Relaxed structures from a DFT study of these cases:
- MoOF4 adsorbed on a full inhibitor layer of acetylacetone (enol) (bound by Hacac + OH* → C5H7O2* + H2O; 3.6 per nm²) on amorphous Al2O3 with 7.2 OH per nm²
- the reaction MoOF4 → MoOF3* + F* at a full inhibitor layer of acetylacetone (enol) (bound by Hacac + OH* → C5H7O2* + H2O; 3.6 per nm²) on amorphous Al2O3 with 7.2 OH per nm²
- the reaction O-H* + MoOF4 → O-MoOF3* + HF at a full inhibitor layer of acetylacetone (enol) (bound by Hacac + OH* → C5H7O2* + H2O; 3.6 per nm²) on amorphous Al2O3 with 7.2 OH per nm²
- the reaction [C5H7O2]* + MoOF4 → F* + [C5H7O2]MoOF3* at a full inhibitor layer of acetylacetone (enol) (bound by Hacac + OH* → C5H7O2* + H2O; 3.6 per nm²) on amorphous Al2O3 with 7.2 OH per nm²
- MoOF4 adsorbed on a full inhibitor layer of acetylacetone (enol) (bound by Hacac + OH* → C5H7O2* + H2O; 3.6 per nm²), less one molecule per cell, on amorphous Al2O3 with 7.2 OH per nm²
- the reaction MoOF4 → MoOF3* + F* at a full inhibitor layer of acetylacetone (enol) (bound by Hacac + OH* → C5H7O2* + H2O; 3.6 per nm²), less one molecule per cell, on amorphous Al2O3 with 7.2 OH per nm²
- the reaction O-H* + MoOF4 → O-MoOF3* + HF at a full inhibitor layer of acetylacetone (enol) (bound by Hacac + OH* → C5H7O2* + H2O; 3.6 per nm²), less one molecule per cell, on amorphous Al2O3 with 7.2 OH per nm²
- the reaction [C5H7O2]* + MoOF4 → F* + [C5H7O2]MoOF3* at a full inhibitor layer of acetylacetone (enol) (bound by Hacac + OH* → C5H7O2* + H2O; 3.6 per nm²), less one molecule per cell, on amorphous Al2O3 with 7.2 OH per nm²

They can include metastable forms and reference structures, such as a clean host or a free molecule. Learned potentials proposed many of the starting structures, and made any amorphous part.

A slab (Al36C20F4H38MoO66), relaxed in r2SCAN+rVV10 with the first 52 atoms held:
165
Lattice="10.3634 0 0 -0.0736 10.699 0 0 0 30" pbc="T T F"
H 0.559 4.656 6
H 9.607 0.713 6.199
H 5.632 10.403 6.731
O 0.467 5.129 6.829
O 9.748 10.666 6.761
H 9.216 6.821 7.071
O 5.081 10.394 7.52
H 5.85 3.325 7.611
H 1.074 0.032 7.696
O 8.667 6.339 7.703
O 9.895 2.857 7.856
O 7.309 9.059 7.923
O 7.394 1.112 8.008
O 5.21 2.731 8.013
O 2.407 3.369 8.13
Al 9.449 4.684 8.081
Al 1.776 5.05 8.104
O 2.843 6.349 8.106
Al 8.641 10.293 8.097
O 1.708 0.529 8.281
Al 1.059 2.227 8.485
Al 5.694 1.061 8.626
O 7.882 4.029 8.639
O 9.609 8.793 8.656
Al 8.473 2.212 8.85
Al 5.698 9.097 8.78
Al 8.071 7.672 8.858
O 3.776 9.044 9.201
Al 3.864 3.176 9.336
O 0.419 4.942 9.326
O 9.387 0.712 9.424
Al 3.141 7.388 9.432
O 4.031 1.361 9.509
O 6.329 7.542 9.528
Al 2.936 10.63 9.5
O 5.972 10.427 9.972
Al 6.879 4.149 10.114
O 0.801 2.328 10.245
O 5.134 4.168 10.174
Al 10.305 8.272 10.16
O 1.593 7.613 10.329
O 9.011 7.104 10.36
O 7.605 2.534 10.503
O 2.728 4.054 10.619
Al 0.226 0.58 10.739
O 4.096 6.629 10.674
Al 0.954 4.024 10.781
O 1.936 10.629 10.955
O 7.274 5.504 11.122
Al 5.875 6.843 11.183
O 9.971 9.604 11.252
Al 4.009 4.947 11.604
Al 8.876 5.957 11.738
Al 5.943 10.117 11.67
O 10.033 4.592 11.925
Al 8.072 1.82 12.066
Al 1.967 7.263 12.083
O 9.776 1.283 12.209
O 6.405 8.41 12.216
O 7.011 0.528 12.516
O 2.465 5.642 12.542
O 5.23 5.954 12.608
O 0.234 7.437 12.639
O 4.405 10.446 12.577
O 4.55 3.495 12.726
Al 2.535 10.345 12.671
Al 10.003 9.126 12.871
O 2.73 8.521 13.086
O 7.716 3.122 13.184
O 2.36 1.301 13.415
O 8.628 5.941 13.614
O 0.8 10.183 13.603
Al 0.371 1.223 13.744
Al 6.057 3.222 13.743
Al 3.52 2.544 13.806
Al 9.626 4.344 13.802
Al 7.063 8.411 13.92
O 0.421 2.988 13.987
O 8.819 8.591 14.025
Al 5.19 0.098 14.171
Al 2.287 5.291 14.265
Al 5.203 6.04 14.311
Al 9.978 7.037 14.439
O 5.052 1.814 14.487
H 1.241 3.244 14.507
O 0.587 5.542 14.545
O 6.561 9.94 14.719
O 2.729 3.723 14.793
O 6.062 4.593 14.846
O 3.546 6.492 14.826
O 9.366 1.039 14.948
O 6.516 7.062 14.89
H 0.854 9.061 14.858
Al 2.898 8.17 14.959
O 1.052 8.129 15.131
O 3.907 9.728 15.158
O 8.787 4.111 15.425
Al 7.581 5.494 15.427
Al 7.978 0.107 15.512
O 8.998 6.786 16.112
H 4.146 9.77 16.103
O 7.415 1.659 16.186
Al 9.06 2.528 16.15
O 0.52 2.229 16.553
H 1.232 6.19 16.576
H 2.842 1.267 16.661
F 8.356 9.744 16.707
H 2.745 5.334 16.788
H 6.736 1.856 16.868
O 3.077 8.092 16.91
H 0.427 8.498 17.032
H 1.817 10.515 16.976
O 6.919 5.292 17.143
H 4.672 4.118 17.223
C 2.019 5.97 17.292
C 2.187 0.787 17.389
C 9.176 7.103 17.378
C 0.942 1.588 17.577
H 3.143 3.294 17.587
F 5.586 10.229 17.619
C 2.685 7.226 17.759
C 10.15 8.135 17.82
O 8.824 2.865 17.985
C 4.059 3.701 18.021
H 1.584 5.402 18.111
O 5.786 2.087 18.197
H 9.581 8.967 18.23
H 2.719 0.587 18.318
C 7.364 5.674 18.266
C 8.466 6.515 18.406
F 5.706 7.836 18.449
H 0.382 7.723 18.633
C 4.809 2.617 18.719
H 3.76 4.482 18.722
C 0.26 1.581 18.794
C 9.42 2.275 18.949
C 2.737 7.382 19.159
Mo 5.963 9.473 19.299
O 7.633 9.528 19.329
H 5.599 5.544 19.422
H 8.715 6.852 19.403
H 6.66 4.132 19.523
C 6.637 5.221 19.488
O 3.808 9.465 19.476
H 0.68 1.043 19.632
H 2.245 6.593 19.714
C 3.135 8.473 19.919
C 4.366 2.241 20.052
O 5.841 0.432 20.24
H 7.735 1.994 20.195
C 8.759 2.362 20.287
H 7.075 5.634 20.394
H 3.601 2.838 20.533
H 8.707 3.411 20.591
C 4.913 1.218 20.756
F 5.801 8.484 20.909
H 9.291 1.79 21.045
C 2.739 8.514 21.368
H 2.072 7.701 21.645
H 2.245 9.468 21.568
H 3.641 8.468 21.983
C 4.608 0.933 22.188
H 4.317 10.573 22.322
H 3.776 1.536 22.543
H 5.494 1.157 22.788

A slab (Al36C15F4H32MoO65), relaxed in r2SCAN+rVV10 with the first 52 atoms held:
153
Lattice="10.3634 0 0 -0.0736 10.699 0 0 0 30" pbc="T T F"
H 0.559 4.656 6
H 9.607 0.713 6.199
H 5.632 10.403 6.731
O 0.467 5.129 6.829
O 9.748 10.666 6.761
H 9.216 6.821 7.071
O 5.081 10.394 7.52
H 5.85 3.325 7.611
H 1.074 0.032 7.696
O 8.667 6.339 7.703
O 9.895 2.857 7.856
O 7.309 9.059 7.923
O 7.394 1.112 8.008
O 5.21 2.731 8.013
O 2.407 3.369 8.13
Al 9.449 4.684 8.081
Al 1.776 5.05 8.104
O 2.843 6.349 8.106
Al 8.641 10.293 8.097
O 1.708 0.529 8.281
Al 1.059 2.227 8.485
Al 5.694 1.061 8.626
O 7.882 4.029 8.639
O 9.609 8.793 8.656
Al 8.473 2.212 8.85
Al 5.698 9.097 8.78
Al 8.071 7.672 8.858
O 3.776 9.044 9.201
Al 3.864 3.176 9.336
O 0.419 4.942 9.326
O 9.387 0.712 9.424
Al 3.141 7.388 9.432
O 4.031 1.361 9.509
O 6.329 7.542 9.528
Al 2.936 10.63 9.5
O 5.972 10.427 9.972
Al 6.879 4.149 10.114
O 0.801 2.328 10.245
O 5.134 4.168 10.174
Al 10.305 8.272 10.16
O 1.593 7.613 10.329
O 9.011 7.104 10.36
O 7.605 2.534 10.503
O 2.728 4.054 10.619
Al 0.226 0.58 10.739
O 4.096 6.629 10.674
Al 0.954 4.024 10.781
O 1.936 10.629 10.955
O 7.274 5.504 11.122
Al 5.875 6.843 11.183
O 9.971 9.604 11.252
Al 4.009 4.947 11.604
Al 8.876 5.955 11.723
Al 5.909 10.122 11.654
O 10.027 4.584 11.911
Al 8.033 1.832 12.087
Al 1.988 7.26 12.056
O 9.716 1.251 12.235
O 6.428 8.456 12.224
O 2.481 5.646 12.524
O 4.394 10.469 12.54
O 6.849 0.618 12.585
O 5.226 5.984 12.611
O 0.275 7.427 12.634
O 4.582 3.524 12.731
Al 2.537 10.404 12.681
Al 10.075 9.119 12.893
O 2.735 8.537 13.032
O 7.751 3.179 13.176
O 2.341 1.372 13.367
O 8.62 5.949 13.574
O 0.841 10.216 13.584
Al 0.324 1.195 13.783
Al 3.525 2.568 13.79
Al 6.084 3.25 13.783
Al 9.565 4.332 13.77
Al 7.118 8.464 13.928
O 0.34 2.963 14.026
O 8.876 8.549 14.029
Al 5.357 0.193 14.053
Al 2.288 5.306 14.24
Al 5.192 6.082 14.312
Al 9.998 7.005 14.406
O 5.047 1.858 14.489
H 1.181 3.247 14.489
O 0.593 5.515 14.497
O 2.721 3.746 14.765
O 3.515 6.539 14.812
Al 2.89 8.284 14.84
O 6.652 9.971 14.783
O 6.06 4.639 14.862
O 6.527 7.105 14.853
O 3.886 9.852 15.025
O 9.403 1.007 15.125
O 1.047 8.102 15.177
O 8.773 4.189 15.436
Al 7.57 5.57 15.392
H 0.662 8.933 15.494
Al 7.889 0.16 15.841
O 7.361 1.938 15.826
H 3.943 10.083 15.97
Al 9.111 2.587 16.084
O 9.094 6.662 16.083
H 6.66 2.156 16.447
O 0.568 2.596 16.59
H 3.233 7.038 16.791
O 3.169 8.006 16.777
O 8.931 9.767 16.825
H 0.96 5.215 16.901
H 3.03 3.315 16.968
H 1.229 6.945 16.971
O 6.819 5.62 17.117
C 9.585 6.298 17.257
O 6.686 0.171 17.351
H 2.966 1.614 17.377
C 0.684 6.132 17.431
C 2.648 2.608 17.708
C 1.159 2.659 17.717
F 5.688 8.223 17.787
O 8.681 2.643 17.919
H 0.531 8.663 17.877
O 3.75 10.095 17.905
C 9.064 9.735 18.106
C 7.387 5.789 18.23
C 8.772 6.022 18.33
H 0.952 6.039 18.481
Mo 4.005 8.535 18.519
C 7.003 0.106 18.58
F 3.803 6.607 18.649
C 0.019 9.27 18.616
H 3.068 2.801 18.693
H 0.645 10.149 18.806
C 0.454 2.77 18.92
C 9.43 2.76 18.955
C 8.111 10.196 19.008
H 5.06 0.606 19.32
H 5.695 5.07 19.32
H 9.245 5.892 19.293
H 6.258 1.879 19.403
C 6.103 0.806 19.549
C 6.567 5.703 19.47
F 2.506 8.541 19.63
H 10.3 8.726 19.554
H 6.206 6.707 19.703
H 1.003 2.855 19.847
F 4.981 8.796 20.094
H 8.328 10.133 20.065
H 7.767 3.322 20.172
C 8.741 2.853 20.281
H 7.163 5.374 20.32
H 6.318 0.547 20.583
H 8.581 1.843 20.667
H 9.345 3.398 21.005

A slab (Al36C15F4H32MoO65), relaxed in r2SCAN+rVV10 with the first 52 atoms held:
153
Lattice="10.3634 0 0 -0.0736 10.699 0 0 0 30" pbc="T T F"
H 0.559 4.656 6
H 9.607 0.713 6.199
H 5.632 10.403 6.731
O 0.467 5.129 6.829
O 9.748 10.666 6.761
H 9.216 6.821 7.071
O 5.081 10.394 7.52
H 5.85 3.325 7.611
H 1.074 0.032 7.696
O 8.667 6.339 7.703
O 9.895 2.857 7.856
O 7.309 9.059 7.923
O 7.394 1.112 8.008
O 5.21 2.731 8.013
O 2.407 3.369 8.13
Al 9.449 4.684 8.081
Al 1.776 5.05 8.104
O 2.843 6.349 8.106
Al 8.641 10.293 8.097
O 1.708 0.529 8.281
Al 1.059 2.227 8.485
Al 5.694 1.061 8.626
O 7.882 4.029 8.639
O 9.609 8.793 8.656
Al 8.473 2.212 8.85
Al 5.698 9.097 8.78
Al 8.071 7.672 8.858
O 3.776 9.044 9.201
Al 3.864 3.176 9.336
O 0.419 4.942 9.326
O 9.387 0.712 9.424
Al 3.141 7.388 9.432
O 4.031 1.361 9.509
O 6.329 7.542 9.528
Al 2.936 10.63 9.5
O 5.972 10.427 9.972
Al 6.879 4.149 10.114
O 0.801 2.328 10.245
O 5.134 4.168 10.174
Al 10.305 8.272 10.16
O 1.593 7.613 10.329
O 9.011 7.104 10.36
O 7.605 2.534 10.503
O 2.728 4.054 10.619
Al 0.226 0.58 10.739
O 4.096 6.629 10.674
Al 0.954 4.024 10.781
O 1.936 10.629 10.955
O 7.274 5.504 11.122
Al 5.875 6.843 11.183
O 9.971 9.604 11.252
Al 4.009 4.947 11.604
Al 8.876 5.954 11.723
Al 5.906 10.117 11.652
O 10.028 4.585 11.911
Al 8.03 1.832 12.088
Al 1.993 7.264 12.059
O 9.713 1.254 12.231
O 6.43 8.454 12.221
O 2.484 5.648 12.526
O 4.394 10.468 12.543
O 6.842 0.617 12.584
O 5.228 5.985 12.611
O 0.283 7.432 12.64
O 4.578 3.529 12.731
Al 2.536 10.408 12.68
Al 10.081 9.122 12.895
O 2.736 8.542 13.04
O 7.743 3.176 13.177
O 2.348 1.374 13.369
O 8.624 5.952 13.573
O 0.844 10.224 13.579
Al 0.32 1.2 13.779
Al 3.527 2.571 13.796
Al 6.079 3.261 13.779
Al 9.576 4.339 13.773
Al 7.124 8.462 13.923
Al 5.379 0.204 14.039
O 0.349 2.968 14.018
O 8.88 8.55 14.029
Al 2.292 5.307 14.243
Al 5.196 6.086 14.311
Al 10.003 7.008 14.407
O 5.056 1.863 14.487
H 1.186 3.246 14.489
O 0.596 5.516 14.495
O 2.727 3.748 14.773
O 3.519 6.543 14.811
Al 2.893 8.289 14.848
O 6.663 9.972 14.773
O 6.061 4.644 14.864
O 6.529 7.109 14.855
O 3.921 9.834 15.045
O 9.391 1.019 15.104
O 1.054 8.105 15.187
O 8.771 4.185 15.432
Al 7.572 5.573 15.398
H 0.661 8.903 15.572
Al 7.898 0.15 15.836
O 7.359 1.918 15.861
H 4.054 10.005 15.99
Al 9.103 2.585 16.086
O 9.101 6.66 16.083
H 6.661 2.14 16.484
O 0.557 2.579 16.591
H 3.329 7.015 16.722
O 3.198 7.977 16.793
O 8.959 9.79 16.815
H 0.961 5.19 16.883
H 3.029 3.26 16.984
H 1.254 6.914 16.968
O 6.825 5.628 17.122
O 6.659 0.099 17.338
C 9.597 6.286 17.253
H 2.932 1.55 17.359
C 0.694 6.106 17.421
C 2.635 2.544 17.708
C 1.147 2.623 17.721
O 8.673 2.654 17.919
F 5.627 8.237 18.031
H 0.446 8.531 18.023
C 9.099 9.788 18.1
C 7.402 5.772 18.234
C 8.787 6.008 18.328
O 3.55 9.931 18.257
H 0.775 10.202 18.436
H 0.962 6 18.469
F 3.831 6.377 18.496
C 6.967 0.019 18.566
C 0.073 9.375 18.595
H 3.059 2.711 18.696
Mo 3.87 8.319 18.65
C 0.445 2.733 18.924
C 9.419 2.748 18.957
C 8.126 10.205 18.993
H 5.125 0.966 19.087
H 5.731 5.003 19.321
H 9.268 5.867 19.286
C 6.596 5.643 19.48
C 5.996 0.54 19.578
F 2.297 8.041 19.614
H 6.226 6.635 19.746
H 0.072 9.127 19.653
H 0.993 2.797 19.853
H 7.696 3.156 20.146
H 8.337 10.154 20.052
H 6.485 1.301 20.186
C 8.726 2.841 20.281
H 7.207 5.296 20.311
F 4.696 8.39 20.333
H 5.609 10.445 20.257
H 8.73 1.855 20.755
H 9.246 3.526 20.952

A slab (Al36C15H32O64), relaxed in r2SCAN+rVV10 with the first 52 atoms held:
147
Lattice="10.3634 0 0 -0.0736 10.699 0 0 0 30" pbc="T T F"
H 0.559 4.656 6
H 9.607 0.713 6.199
H 5.632 10.403 6.731
O 0.467 5.129 6.829
O 9.748 10.666 6.761
H 9.216 6.821 7.071
O 5.081 10.394 7.52
H 5.85 3.325 7.611
H 1.074 0.032 7.696
O 8.667 6.339 7.703
O 9.895 2.857 7.856
O 7.309 9.059 7.923
O 7.394 1.112 8.008
O 5.21 2.731 8.013
O 2.407 3.369 8.13
Al 9.449 4.684 8.081
Al 1.776 5.05 8.104
O 2.843 6.349 8.106
Al 8.641 10.293 8.097
O 1.708 0.529 8.281
Al 1.059 2.227 8.485
Al 5.694 1.061 8.626
O 7.882 4.029 8.639
O 9.609 8.793 8.656
Al 8.473 2.212 8.85
Al 5.698 9.097 8.78
Al 8.071 7.672 8.858
O 3.776 9.044 9.201
Al 3.864 3.176 9.336
O 0.419 4.942 9.326
O 9.387 0.712 9.424
Al 3.141 7.388 9.432
O 4.031 1.361 9.509
O 6.329 7.542 9.528
Al 2.936 10.63 9.5
O 5.972 10.427 9.972
Al 6.879 4.149 10.114
O 0.801 2.328 10.245
O 5.134 4.168 10.174
Al 10.305 8.272 10.16
O 1.593 7.613 10.329
O 9.011 7.104 10.36
O 7.605 2.534 10.503
O 2.728 4.054 10.619
Al 0.226 0.58 10.739
O 4.096 6.629 10.674
Al 0.954 4.024 10.781
O 1.936 10.629 10.955
O 7.274 5.504 11.122
Al 5.875 6.843 11.183
O 9.971 9.604 11.252
Al 4.009 4.947 11.604
Al 5.901 10.114 11.639
Al 8.885 5.951 11.722
O 10.024 4.573 11.916
Al 8.028 1.829 12.084
Al 2.003 7.263 12.069
O 9.713 1.263 12.225
O 6.43 8.445 12.194
O 4.392 10.482 12.499
O 6.834 0.623 12.558
O 2.496 5.649 12.552
O 5.228 5.988 12.619
O 0.266 7.398 12.615
O 4.557 3.533 12.721
Al 2.547 10.395 12.686
Al 10.098 9.103 12.894
O 2.717 8.539 13.068
O 7.736 3.164 13.19
O 2.355 1.366 13.381
O 8.615 5.92 13.593
O 0.836 10.225 13.579
Al 6.059 3.289 13.742
Al 0.32 1.194 13.767
Al 3.531 2.566 13.804
Al 9.581 4.309 13.779
Al 7.127 8.449 13.878
Al 5.395 0.212 14.006
O 0.36 2.953 14.031
O 8.882 8.523 14.017
Al 2.306 5.318 14.279
Al 5.171 6.113 14.323
Al 10.014 6.988 14.389
O 5.09 1.88 14.47
H 1.204 3.24 14.487
O 0.59 5.484 14.499
O 6.717 9.972 14.692
O 2.733 3.742 14.798
O 6.537 7.116 14.841
O 6.048 4.655 14.851
O 3.516 6.555 14.873
Al 2.895 8.313 14.933
O 4.016 9.882 14.942
O 9.358 1.018 15.074
O 1.001 8.066 15.14
Al 7.573 5.565 15.332
O 8.741 4.141 15.444
H 0.632 8.819 15.623
Al 7.947 0.057 15.809
H 4.173 9.88 15.901
O 7.361 1.77 16.059
Al 9.057 2.545 16.109
O 9.119 6.635 16.086
O 0.516 2.511 16.608
H 6.661 1.974 16.681
O 3.081 8.494 16.741
O 9.124 9.832 16.829
H 3.032 2.805 16.939
H 0.995 5.164 16.861
H 1.289 6.892 16.972
O 6.824 5.69 17.076
H 2.742 1.091 17.187
C 9.618 6.235 17.234
H 3.318 7.66 17.151
O 6.568 10.326 17.21
C 0.721 6.074 17.407
C 2.586 2.082 17.628
C 1.116 2.333 17.712
H 0.802 8.814 17.924
O 8.682 2.669 17.978
C 9.114 9.468 18.062
C 7.411 5.767 18.188
C 8.798 5.927 18.304
C 6.714 9.797 18.35
H 0.966 5.945 18.46
H 3.067 2.112 18.605
H 4.694 9.183 18.557
C 0.09 9.182 18.663
C 7.963 9.392 18.841
C 0.444 2.348 18.943
C 9.427 2.521 19.003
H 0.49 10.134 19.032
C 5.47 9.65 19.171
H 9.264 5.756 19.264
H 6 4.706 19.374
C 6.544 5.653 19.404
H 5.799 6.451 19.369
H 5.099 10.645 19.434
H 0.02 8.494 19.505
H 8.04 9.005 19.847
H 1.004 2.208 19.857
H 5.636 9.081 20.085
C 8.716 2.514 20.322
H 7.111 5.73 20.331
H 8.061 1.639 20.359
H 8.077 3.396 20.395
H 9.402 2.483 21.167

A slab (Al36C15H32O64), relaxed in r2SCAN+rVV10 with the first 52 atoms held:
147
Lattice="10.3634 0 0 -0.0736 10.699 0 0 0 30" pbc="T T F"
H 0.559 4.656 6
H 9.607 0.713 6.199
H 5.632 10.403 6.731
O 0.467 5.129 6.829
O 9.748 10.666 6.761
H 9.216 6.821 7.071
O 5.081 10.394 7.52
H 5.85 3.325 7.611
H 1.074 0.032 7.696
O 8.667 6.339 7.703
O 9.895 2.857 7.856
O 7.309 9.059 7.923
O 7.394 1.112 8.008
O 5.21 2.731 8.013
O 2.407 3.369 8.13
Al 9.449 4.684 8.081
Al 1.776 5.05 8.104
O 2.843 6.349 8.106
Al 8.641 10.293 8.097
O 1.708 0.529 8.281
Al 1.059 2.227 8.485
Al 5.694 1.061 8.626
O 7.882 4.029 8.639
O 9.609 8.793 8.656
Al 8.473 2.212 8.85
Al 5.698 9.097 8.78
Al 8.071 7.672 8.858
O 3.776 9.044 9.201
Al 3.864 3.176 9.336
O 0.419 4.942 9.326
O 9.387 0.712 9.424
Al 3.141 7.388 9.432
O 4.031 1.361 9.509
O 6.329 7.542 9.528
Al 2.936 10.63 9.5
O 5.972 10.427 9.972
Al 6.879 4.149 10.114
O 0.801 2.328 10.245
O 5.134 4.168 10.174
Al 10.305 8.272 10.16
O 1.593 7.613 10.329
O 9.011 7.104 10.36
O 7.605 2.534 10.503
O 2.728 4.054 10.619
Al 0.226 0.58 10.739
O 4.096 6.629 10.674
Al 0.954 4.024 10.781
O 1.936 10.629 10.955
O 7.274 5.504 11.122
Al 5.875 6.843 11.183
O 9.971 9.604 11.252
Al 4.009 4.947 11.604
Al 5.89 10.102 11.629
Al 8.89 5.949 11.72
O 10.017 4.562 11.909
Al 8.027 1.826 12.078
Al 2.009 7.267 12.069
O 9.707 1.259 12.227
O 6.429 8.447 12.195
O 6.821 0.626 12.537
O 4.392 10.498 12.493
O 2.51 5.659 12.565
O 5.228 5.995 12.627
O 0.263 7.374 12.591
O 4.567 3.526 12.717
Al 2.549 10.408 12.673
Al 10.115 9.084 12.896
O 2.706 8.563 13.065
O 7.742 3.155 13.194
O 2.393 1.345 13.429
O 8.608 5.897 13.594
O 0.834 10.231 13.571
Al 6.065 3.309 13.736
Al 0.3 1.182 13.781
Al 3.554 2.567 13.821
Al 9.573 4.282 13.774
Al 7.142 8.451 13.875
Al 5.466 0.225 13.964
O 0.376 2.94 14.003
O 8.893 8.493 14.003
Al 2.309 5.335 14.297
Al 5.168 6.139 14.334
Al 10.008 6.954 14.368
O 5.129 1.878 14.475
H 1.209 3.234 14.465
O 0.581 5.447 14.482
O 6.807 10.006 14.661
O 2.761 3.759 14.798
O 6.048 4.67 14.847
O 3.516 6.592 14.895
O 6.546 7.129 14.855
Al 2.881 8.337 14.93
O 4.261 9.7 14.923
O 9.355 1.029 15.097
O 0.992 8.005 15.07
Al 7.579 5.559 15.338
O 8.734 4.114 15.448
H 0.698 8.654 15.721
Al 7.979 0.038 15.844
H 4.682 9.618 15.791
O 9.13 6.62 16.084
O 7.409 1.714 16.239
Al 9.08 2.545 16.16
O 0.555 2.503 16.582
O 2.732 8.673 16.706
H 1.045 5.23 16.827
H 2.803 1.172 16.887
H 6.721 1.918 16.872
H 3.107 2.887 16.945
O 9.125 9.868 16.918
H 1.326 6.95 17.049
H 3.097 9.49 17.044
O 6.846 5.66 17.085
C 9.641 6.24 17.234
O 6.501 10.141 17.157
C 0.746 6.106 17.414
C 2.664 2.062 17.511
C 1.199 2.316 17.658
O 8.792 2.746 18.043
H 0.761 8.827 18.074
C 9.066 9.448 18.132
C 7.443 5.719 18.193
C 8.826 5.916 18.304
C 6.631 9.571 18.28
H 4.783 8.529 18.387
H 3.164 1.928 18.469
H 0.979 5.922 18.462
C 0.021 9.194 18.787
C 7.88 9.267 18.837
C 0.58 2.34 18.917
C 9.574 2.566 19.035
C 5.365 9.222 19.004
H 4.756 10.122 19.124
H 0.395 10.16 19.149
H 9.296 5.749 19.263
H 5.686 6.092 19.319
C 6.6 5.505 19.413
H 6.302 4.454 19.451
H 10.296 8.518 19.637
H 1.174 2.183 19.806
H 7.928 8.834 19.826
H 5.55 8.777 19.98
H 7.121 5.766 20.333
H 8.146 1.829 20.422
C 8.925 2.594 20.387
H 8.434 3.558 20.532
H 9.637 2.425 21.193

A slab (Al36C15F4H32MoO65), relaxed in r2SCAN+rVV10 with the first 52 atoms held:
153
Lattice="10.3634 0 0 -0.0736 10.699 0 0 0 30" pbc="T T F"
H 0.559 4.656 6
H 9.607 0.713 6.199
H 5.632 10.403 6.731
O 0.467 5.129 6.829
O 9.748 10.666 6.761
H 9.216 6.821 7.071
O 5.081 10.394 7.52
H 5.85 3.325 7.611
H 1.074 0.032 7.696
O 8.667 6.339 7.703
O 9.895 2.857 7.856
O 7.309 9.059 7.923
O 7.394 1.112 8.008
O 5.21 2.731 8.013
O 2.407 3.369 8.13
Al 9.449 4.684 8.081
Al 1.776 5.05 8.104
O 2.843 6.349 8.106
Al 8.641 10.293 8.097
O 1.708 0.529 8.281
Al 1.059 2.227 8.485
Al 5.694 1.061 8.626
O 7.882 4.029 8.639
O 9.609 8.793 8.656
Al 8.473 2.212 8.85
Al 5.698 9.097 8.78
Al 8.071 7.672 8.858
O 3.776 9.044 9.201
Al 3.864 3.176 9.336
O 0.419 4.942 9.326
O 9.387 0.712 9.424
Al 3.141 7.388 9.432
O 4.031 1.361 9.509
O 6.329 7.542 9.528
Al 2.936 10.63 9.5
O 5.972 10.427 9.972
Al 6.879 4.149 10.114
O 0.801 2.328 10.245
O 5.134 4.168 10.174
Al 10.305 8.272 10.16
O 1.593 7.613 10.329
O 9.011 7.104 10.36
O 7.605 2.534 10.503
O 2.728 4.054 10.619
Al 0.226 0.58 10.739
O 4.096 6.629 10.674
Al 0.954 4.024 10.781
O 1.936 10.629 10.955
O 7.274 5.504 11.122
Al 5.875 6.843 11.183
O 9.971 9.604 11.252
Al 4.009 4.947 11.604
Al 5.908 10.102 11.638
Al 8.879 5.95 11.727
O 10.039 4.586 11.919
Al 8.032 1.831 12.085
Al 2 7.263 12.062
O 9.714 1.25 12.243
O 6.445 8.447 12.211
O 4.395 10.476 12.502
O 6.833 0.619 12.56
O 2.506 5.659 12.558
O 5.224 5.997 12.619
O 0.287 7.423 12.639
O 4.569 3.528 12.717
Al 2.544 10.413 12.672
Al 10.091 9.116 12.893
O 2.735 8.551 13.035
O 7.734 3.17 13.169
O 2.365 1.364 13.388
O 8.636 5.94 13.586
O 0.847 10.22 13.578
Al 6.071 3.274 13.749
Al 0.318 1.187 13.804
Al 3.533 2.574 13.803
Al 9.615 4.338 13.788
Al 7.144 8.456 13.911
Al 5.419 0.218 13.98
O 0.372 2.957 14.029
O 8.901 8.538 14.039
Al 2.319 5.33 14.286
Al 5.193 6.109 14.323
Al 10.019 7.013 14.419
O 5.074 1.864 14.465
H 1.21 3.24 14.501
O 0.611 5.519 14.511
O 6.712 9.983 14.711
O 2.747 3.759 14.784
O 6.057 4.651 14.836
Al 2.912 8.301 14.843
O 3.534 6.588 14.873
O 6.552 7.109 14.851
O 4.063 9.771 14.974
O 9.399 1.007 15.149
O 1.07 8.106 15.189
O 8.774 4.165 15.426
Al 7.583 5.558 15.353
H 0.715 8.939 15.54
Al 7.862 0.161 15.84
O 7.35 1.917 15.879
H 4.342 9.859 15.897
Al 9.094 2.575 16.113
O 9.104 6.643 16.097
H 6.622 2.154 16.458
O 0.525 2.723 16.64
H 1.026 5.222 16.874
O 3.094 8.422 16.868
F 1.586 10.455 16.917
H 1.233 6.957 16.986
H 2.175 9.713 17.038
O 8.8 9.842 16.967
H 2.973 1.835 17.109
O 6.841 5.521 17.084
O 6.392 0.02 17.157
C 9.605 6.218 17.244
H 2.939 3.57 17.291
C 0.707 6.115 17.421
F 5.549 7.947 17.584
C 2.603 2.638 17.75
C 1.112 2.589 17.761
O 8.642 2.493 17.951
O 3.703 5.937 18.011
C 7.44 5.54 18.192
C 8.702 9.659 18.239
C 8.813 5.813 18.296
Mo 3.854 7.579 18.262
H 0.113 8.479 18.273
C 6.406 10.466 18.396
H 0.96 5.996 18.472
H 4.288 10.563 18.682
H 3.017 2.537 18.752
C 9.933 9.163 18.917
C 0.409 2.425 18.961
C 9.384 2.405 18.993
C 7.565 9.951 18.984
H 0.234 10.018 19.083
C 5.279 0.097 19.23
H 5.821 4.565 19.174
H 9.308 5.607 19.234
F 2.377 8.026 19.334
H 5.261 1.181 19.388
C 6.648 5.23 19.419
H 6.23 6.163 19.808
H 0.957 2.328 19.887
F 4.749 7.845 19.915
H 9.718 8.69 19.874
H 7.569 9.74 20.044
H 7.602 2.286 20.17
H 7.274 4.801 20.199
H 5.205 10.293 20.194
C 8.68 2.275 20.313
H 8.966 1.34 20.797
H 8.973 3.086 20.983
